Relaxed point defects in Hg3ZnS4 (P-43m)

Each is one defect in a periodic cell, named by the atoms that it adds and removes. Nearby atoms may have rearranged, and its site needn't be the most stable one. Unless it was free, the lattice is the bulk crystal's, which may come from another functional.

P in place of one S atom (Hg18PS23Zn6, charge +1), relaxed in r2SCAN+rVV10:
48
Lattice="-5.7574 -5.7574 5.7574 -5.7574 5.7574 5.7574 -5.7574 0 -11.5148" pbc="T T T"
S -7.147 1.329 -7.148
S -10.159 -1.398 -7.012
Zn -11.476 0.004 -5.753
Zn -5.747 -0.03 -5.824
Hg -8.625 -3.075 -5.616
Hg -8.463 2.958 -5.586
P -10.043 -4.947 -4.96
S -7.11 -1.385 -4.502
S -4.447 1.334 -4.465
S -10.134 1.416 -4.481
S -12.871 -1.318 -4.382
Hg -8.599 0.031 -3.024
Hg -11.373 3.04 -2.959
Hg -3.029 -0.068 -2.93
Hg -14.253 0.238 -2.804
Hg -5.711 2.788 -2.795
Hg -11.767 -2.599 -2.571
S -4.485 -1.408 -1.376
S -9.997 -1.346 -1.379
S -7.136 1.307 -1.352
S -12.606 1.436 -1.378
S -10.073 4.51 -1.411
S -15.697 -0.735 -0.739
Hg -8.681 2.908 -0.108
Hg -8.575 -2.962 0.025
Zn -5.796 -0.054 -0.022
Zn -11.363 0.005 -0.032
Zn -0.61 0.071 0.061
S -4.411 1.313 1.309
S -1.57 -1.452 1.403
S -7.095 -1.389 1.371
S -12.62 -1.33 1.399
S -10.075 1.364 1.355
S -7.137 4.409 1.365
Hg -6.13 2.557 2.617
Hg -14.374 0.192 2.678
Hg -11.555 2.824 2.801
Hg -5.711 -2.855 2.945
Hg -8.651 -0.076 2.877
Hg -3.019 -0.032 2.953
S -7.317 -4.348 4.289
S -10.171 -1.347 4.436
S -12.855 1.294 4.38
S -7.148 1.337 4.481
Hg -8.657 -2.82 5.806
Zn -11.531 -0.038 5.76
Hg -8.831 2.789 5.761
S -10.227 1.261 7.197

P in place of one S atom (Hg18PS23Zn6, charge +3), loosely relaxed in r2SCAN+rVV10:
48
Lattice="-5.7574 -5.7574 5.7574 -5.7574 5.7574 5.7574 -5.7574 0 -11.5148" pbc="T T T"
S -7.162 1.307 -7.201
S -10.14 -1.537 -6.914
Zn -5.754 0.028 -5.853
Zn -11.481 -0.045 -5.775
Hg -8.576 -3.106 -5.483
Hg -8.372 2.736 -5.477
S -7.082 -1.358 -4.512
S -10.17 1.385 -4.468
S -4.464 1.364 -4.471
Hg -8.58 0.016 -2.978
Hg -11.429 3.036 -2.998
Hg -3.045 -0.032 -2.914
Hg -14.135 0.321 -2.945
Hg -11.806 -2.587 -2.597
S -10.099 4.565 -1.498
S -10.02 -1.365 -1.397
S -7.11 1.347 -1.392
S -12.649 1.469 -1.361
S -4.455 -1.383 -1.341
S -15.685 -0.684 -0.684
Hg -8.646 2.939 -0.152
Zn -11.313 0.064 -0.102
Hg -8.582 -2.936 0.049
Zn -5.791 -0.021 -0.02
Zn -0.672 -0.01 0.085
P -15.785 0.709 0.81
S -12.684 -1.275 1.283
S -10.069 1.407 1.306
S -7.177 4.46 1.333
S -1.647 -1.483 1.431
S -7.089 -1.373 1.363
S -4.445 1.312 1.373
Hg -6.2 2.612 2.603
Hg -14.168 0.041 2.849
Hg -8.642 -0.033 2.846
Hg -11.468 2.895 2.791
Hg -11.451 -2.892 2.922
Hg -5.779 -2.849 2.952
Hg -3.121 -0.1 2.989
S -7.305 -4.356 4.348
S -10.167 -1.315 4.4
S -12.781 1.38 4.402
S -7.13 1.32 4.469
Hg -8.846 2.722 5.731
Hg -8.756 -2.857 5.801
Zn -11.501 -0.032 5.764
S -7.136 -1.353 7.086
S -10.248 1.252 7.239

P in place of one S atom (Hg18PS23Zn6, charge +2, atomic moments summing to 0.6 μB), loosely relaxed in r2SCAN+rVV10:
48
Lattice="-5.7574 -5.7574 5.7574 -5.7574 5.7574 5.7574 -5.7574 0 -11.5148" pbc="T T T"
S -7.155 1.315 -7.201
S -10.147 -1.486 -6.933
Zn -5.751 0.014 -5.856
Zn -11.489 -0.029 -5.759
Hg -8.588 -3.114 -5.507
Hg -8.421 2.812 -5.54
P -10.023 -5.035 -4.934
S -7.093 -1.357 -4.514
S -4.455 1.35 -4.472
S -10.162 1.395 -4.467
Hg -8.584 0.028 -2.995
Hg -11.419 3.049 -2.995
Hg -3.028 -0.028 -2.912
Hg -14.201 0.276 -2.853
Hg -5.688 2.84 -2.821
Hg -11.791 -2.587 -2.599
S -10.089 4.535 -1.462
S -10.008 -1.359 -1.397
S -4.462 -1.385 -1.355
S -7.111 1.334 -1.378
S -12.624 1.466 -1.366
S -15.684 -0.721 -0.708
Zn -11.332 0.041 -0.083
Hg -8.662 2.918 -0.137
Hg -8.578 -2.951 0.03
Zn -5.793 -0.032 -0.016
Zn -0.631 0.021 0.072
S -12.647 -1.314 1.314
S -10.072 1.387 1.328
S -7.166 4.446 1.338
S -1.625 -1.466 1.41
S -7.093 -1.382 1.363
S -4.441 1.315 1.359
Hg -6.186 2.607 2.614
Hg -14.234 0.089 2.776
Hg -11.494 2.888 2.787
Hg -8.641 -0.049 2.856
Hg -5.744 -2.842 2.952
Hg -3.096 -0.088 2.979
S -7.303 -4.346 4.332
S -10.165 -1.324 4.418
S -12.804 1.354 4.382
S -7.138 1.328 4.475
Hg -8.849 2.741 5.745
Hg -8.725 -2.85 5.811
Zn -11.517 -0.024 5.757
S -7.146 -1.331 7.111
S -10.244 1.256 7.227

P in place of one S atom (Hg36PS47Zn12, charge -1), relaxed in r2SCAN+rVV10:
96
Lattice="5.7574 11.5148 5.7574 5.7574 5.7574 -11.5148 -5.7574 11.5148 -5.7574" pbc="T T T"
P 1.277 18.558 -15.993
Hg 0.029 14.453 -14.383
S 1.377 15.933 -12.852
Hg 2.878 20.158 -11.562
Hg 2.936 8.659 -11.494
Hg 2.878 14.39 -11.54
Zn -0.006 17.249 -11.524
S 1.339 12.862 -10.188
S -1.359 15.917 -10.172
S 4.412 15.912 -10.169
S 1.343 18.626 -10.188
S 4.404 21.679 -10.177
S 4.411 10.201 -10.146
Hg 5.919 8.571 -8.736
Hg -0.015 14.39 -8.651
Hg 2.892 17.311 -8.666
Hg 2.935 5.822 -8.634
Hg 2.861 11.531 -8.646
Hg -2.875 11.573 -8.587
Hg 5.744 14.373 -8.634
Hg 5.759 20.164 -8.633
Hg 2.894 23.067 -8.647
S 4.428 7.126 -7.083
S 1.347 10.159 -7.122
S 7.073 10.181 -7.103
S -1.313 12.879 -7.101
S 4.396 12.861 -7.093
S 1.367 15.927 -7.145
S 7.103 15.917 -7.127
S 4.42 18.618 -7.103
S 1.355 21.691 -7.118
S 7.12 21.674 -7.111
S 4.428 24.379 -7.113
Hg 2.874 8.63 -5.785
Zn -0.004 11.49 -5.767
Hg 2.866 14.412 -5.759
Hg 8.604 14.353 -5.785
Zn 11.47 17.205 -5.792
Zn 0.018 17.256 -5.792
Zn 5.767 17.255 -5.762
Hg 2.893 20.177 -5.76
Zn 5.761 23.011 -5.764
Hg -2.861 8.698 -5.734
Zn 5.725 11.501 -5.742
Hg -2.979 14.302 -5.626
S -1.347 15.927 -4.459
S 1.335 7.105 -4.427
S -1.334 10.18 -4.384
S 4.376 10.168 -4.397
S 1.334 12.868 -4.422
S 7.073 12.854 -4.404
S 4.402 15.933 -4.406
S 10.114 15.876 -4.428
S 1.356 18.611 -4.446
S 7.115 18.618 -4.429
S 4.4 21.695 -4.398
Hg -2.958 11.708 -2.958
Hg 2.874 5.777 -2.902
Hg -0.019 8.633 -2.89
Hg 5.763 8.653 -2.898
Hg 2.859 11.558 -2.873
Hg -0.047 14.401 -2.892
Hg 5.764 14.423 -2.868
Hg 2.874 17.311 -2.869
Hg -0.014 20.118 -2.913
Hg 5.751 20.137 -2.894
Hg 0.024 2.899 -2.83
S 1.378 4.439 -1.358
S -1.349 7.097 -1.358
S 4.429 7.103 -1.367
S 1.359 10.151 -1.357
S 1.344 15.918 -1.367
S 7.123 15.941 -1.36
S -1.358 18.593 -1.367
S 1.331 21.641 -1.396
S -1.331 12.833 -1.339
S 4.419 12.862 -1.343
S 4.407 18.623 -1.334
Zn -0.005 5.744 -0.018
Hg 2.891 8.617 -0.015
Zn 0.013 11.479 -0.007
Zn 5.755 11.497 0.007
Hg 2.888 14.409 -0.005
Hg 8.627 14.38 -0.013
Zn 0.004 17.264 -0.011
Zn 5.754 17.254 0.002
S 1.34 7.104 1.332
S 4.393 10.161 1.344
S 1.327 12.874 1.319
S 1.334 18.639 1.326
S 7.092 12.859 1.351
S 4.408 15.916 1.359
Hg 2.866 5.73 2.849
Hg 2.848 11.554 2.847
Hg 2.857 17.302 2.854
S 4.387 12.842 4.383

One Hg vacancy (Hg23S32Zn8), relaxed in r2SCAN+rVV10:
63
Lattice="11.5148 0 0 0 11.5148 0 0 0 11.5148" pbc="T T T"
Zn 5.746 5.798 0.087
Hg 8.496 8.566 0.092
Hg 3.018 8.707 0.092
Zn 5.769 11.474 0.087
S 7.291 1.271 1.299
S 0.665 2.059 1.313
S 10.85 3.698 1.313
S 4.223 4.486 1.299
S 1.517 6.928 1.274
S 9.998 10.344 1.274
S 7.2 6.944 1.521
S 4.314 10.328 1.521
Hg 0 8.636 2.05
Hg 5.757 2.879 2.313
Hg 5.757 8.636 2.687
Hg 8.668 0.118 3.23
Hg 2.847 5.64 3.23
Hg 8.594 5.783 3.734
Hg 2.92 11.489 3.734
S 10.377 7.256 4.254
S 1.138 10.016 4.254
S 10.373 1.471 4.353
S 4.549 1.57 4.383
S 6.966 4.188 4.383
S 1.141 4.287 4.353
S 4.462 7.145 4.432
S 7.053 10.127 4.432
Zn 0.07 5.784 5.737
Hg 2.767 8.594 5.686
Hg 8.747 8.678 5.686
Zn 11.444 11.488 5.737
Zn 5.747 0.056 5.755
Hg 8.72 2.672 5.754
Hg 2.795 3.085 5.754
Zn 5.768 5.702 5.755
S 1.436 1.263 7.02
S 10.079 4.494 7.02
S 7.196 7.072 7.043
S 4.319 10.2 7.043
S 7.065 1.352 7.161
S 4.45 4.405 7.161
S 1.308 7.171 7.183
S 10.207 10.101 7.183
Hg 0 2.879 8.336
Hg 5.757 8.636 8.404
Hg 3.002 5.921 8.624
Hg 8.513 11.352 8.624
Hg 5.757 2.879 8.748
Hg 8.682 5.796 8.704
Hg 2.832 11.476 8.704
Hg 0 8.636 8.884
S 10.082 1.399 9.877
S 1.433 4.358 9.877
S 4.503 7.206 10.177
S 7.012 10.066 10.177
S 4.386 1.33 10.26
S 7.129 4.428 10.26
S 10.199 6.996 10.361
S 1.316 10.276 10.361
Zn 11.319 0.258 11.428
Hg 2.706 2.78 11.44
Hg 8.809 2.978 11.44
Zn 0.196 5.499 11.428

One Zn vacancy (Hg24S32Zn7), relaxed in r2SCAN+rVV10:
63
Lattice="11.5148 0 0 0 11.5148 0 0 0 11.5148" pbc="T T T"
Zn 5.901 0 0
Zn 0.18 5.757 0
Zn 5.671 5.757 0
Hg 2.945 8.801 0.02
Hg 8.608 8.721 0.183
S 1.437 0.738 0.739
S 4.352 4.355 1.341
S 10.198 4.411 1.25
S 7.091 7.051 1.347
S 1.387 7.208 1.338
S 10.216 10.234 1.281
S 7.157 1.394 1.394
S 4.633 10.133 1.381
Hg 2.945 11.495 2.714
Hg 2.846 5.801 2.82
Hg 8.681 5.751 2.84
Hg 11.331 8.678 2.836
Hg 8.608 11.332 2.794
Hg 5.775 2.901 2.901
Hg 5.805 8.529 2.986
Hg 11.102 3.087 3.087
S 1.387 10.176 4.307
S 10.198 1.25 4.411
S 4.352 1.341 4.355
S 1.38 4.382 4.382
S 7.151 4.409 4.409
S 4.376 7.07 4.445
S 10.189 7.083 4.431
S 7.091 10.168 4.464
Hg 2.846 8.695 5.714
Zn 0.18 0 5.757
Zn 5.671 0 5.757
Hg 2.846 2.819 5.801
Hg 8.681 2.84 5.752
Zn 0.095 5.757 5.757
Zn 5.792 5.757 5.757
Hg 8.681 8.675 5.763
S 7.091 1.347 7.051
S 4.376 4.445 7.07
S 10.189 4.431 7.084
S 1.38 7.133 7.133
S 7.151 7.105 7.106
S 10.198 10.264 7.104
S 1.387 1.338 7.208
S 4.352 10.174 7.16
Hg 11.102 8.427 8.427
Hg 5.805 2.985 8.529
Hg 5.775 8.614 8.614
Hg 8.608 0.183 8.721
Hg 11.331 2.836 8.679
Hg 2.846 5.714 8.695
Hg 8.681 5.763 8.675
Hg 2.945 0.019 8.801
S 4.633 1.381 10.133
S 7.157 10.121 10.121
S 10.216 1.281 10.234
S 1.387 4.306 10.176
S 7.091 4.464 10.168
S 4.352 7.16 10.174
S 10.198 7.103 10.265
S 1.437 10.776 10.776
Hg 8.608 2.794 11.332
Hg 2.945 2.714 11.495
